Relaxed crystal structures

LiCdSb2 (P4/mmm), relaxed in r2SCAN:
{"group": "P4/mmm", "cell": {"a": 3.284, "c": 8.701}, "sites": [["Li", "1a", 0, 0, 0], ["Cd", "1b", 0, 0, 0.5], ["Sb", "2h", 0.5, 0.5, 0.2316]]}

LiTlSb2 (P4/mmm), relaxed in r2SCAN:
{"group": "P4/mmm", "cell": {"a": 3.202, "c": 10.023}, "sites": [["Li", "1a", 0, 0, 0], ["Tl", "1b", 0, 0, 0.5], ["Sb", "2h", 0.5, 0.5, 0.2091]]}

LiSnSb2 (R-3m), relaxed in r2SCAN:
{"group": "R-3m", "cell": {"a": 4.013, "c": 23.001}, "sites": [["Li", "3a", 0, 0, 0], ["Sn", "3b", 0, 0, 0.5], ["Sb", "6c", 0, 0, 0.2479]]}

BiSb2Te (R-3m), relaxed in r2SCAN:
{"group": "R-3m", "cell": {"a": 4.475, "c": 21.855}, "sites": [["Te", "3a", 0, 0, 0], ["Bi", "3b", 0, 0, 0.5], ["Sb", "6c", 0, 0, 0.2497]]}

BiSb2Te (P-3m1), relaxed in r2SCAN:
{"group": "P-3m1", "cell": {"a": 4.299, "c": 24.652}, "sites": [["Te", "1a", 0, 0, 0], ["Bi", "2d", "1/3", "2/3", 0.0856], ["Te", "2d", "1/3", "2/3", 0.8418], ["Sb", "2c", 0, 0, 0.2722], ["Sb", "2d", "1/3", "2/3", 0.338], ["Sb", "2d", "1/3", "2/3", 0.5783], ["Bi", "1b", 0, 0, 0.5]]}

Bi2Sb4Te3 (P-3m1), no spin, relaxed in r2SCAN:
{"group": "P-3m1", "cell": {"a": 4.371, "c": 18.592}, "sites": [["Te", "1a", 0, 0, 0], ["Bi", "2d", "1/3", "2/3", 0.1111], ["Te", "2d", "1/3", "2/3", 0.7957], ["Sb", "2c", 0, 0, 0.3556], ["Sb", "2d", "1/3", "2/3", 0.436]]}

LiBiSb2 (P-3m1), relaxed in r2SCAN:
{"group": "P-3m1", "cell": {"a": 4.585, "c": 5.894}, "sites": [["Bi", "1a", 0, 0, 0], ["Li", "1b", 0, 0, 0.5], ["Sb", "2d", "1/3", "2/3", 0.3204]]}

LiPbSb2 (P-3m1), relaxed in r2SCAN:
{"group": "P-3m1", "cell": {"a": 4.572, "c": 5.856}, "sites": [["Pb", "1a", 0, 0, 0], ["Li", "1b", 0, 0, 0.5], ["Sb", "2d", "1/3", "2/3", 0.3205]]}

LiSb2Te (P-3m1), relaxed in r2SCAN:
{"group": "P-3m1", "cell": {"a": 4.693, "c": 5.597}, "sites": [["Te", "1a", 0, 0, 0], ["Li", "1b", 0, 0, 0.5], ["Sb", "2d", "1/3", "2/3", 0.3398]]}

LiBiSb2 (P-3m1), relaxed in PBEsol:
{"group": "P-3m1", "cell": {"a": 4.535, "c": 5.85}, "sites": [["Bi", "1a", 0, 0, 0], ["Li", "1b", 0, 0, 0.5], ["Sb", "2d", "1/3", "2/3", 0.3213]]}

NiPdSb2 (P-3m1), relaxed in r2SCAN:
{"group": "P-3m1", "cell": {"a": 4.002, "c": 5.434}, "sites": [["Ni", "1a", 0, 0, 0], ["Pd", "1b", 0, 0, 0.5], ["Sb", "2d", "1/3", "2/3", 0.222]]}

InSb2Te (R-3m), relaxed in r2SCAN:
{"group": "R-3m", "cell": {"a": 4.308, "c": 52.857}, "sites": [["In", "6c", 0, 0, 0.0264], ["Te", "6c", 0, 0, 0.7194], ["Sb", "6c", 0, 0, 0.4485], ["Sb", "6c", 0, 0, 0.1439]]}
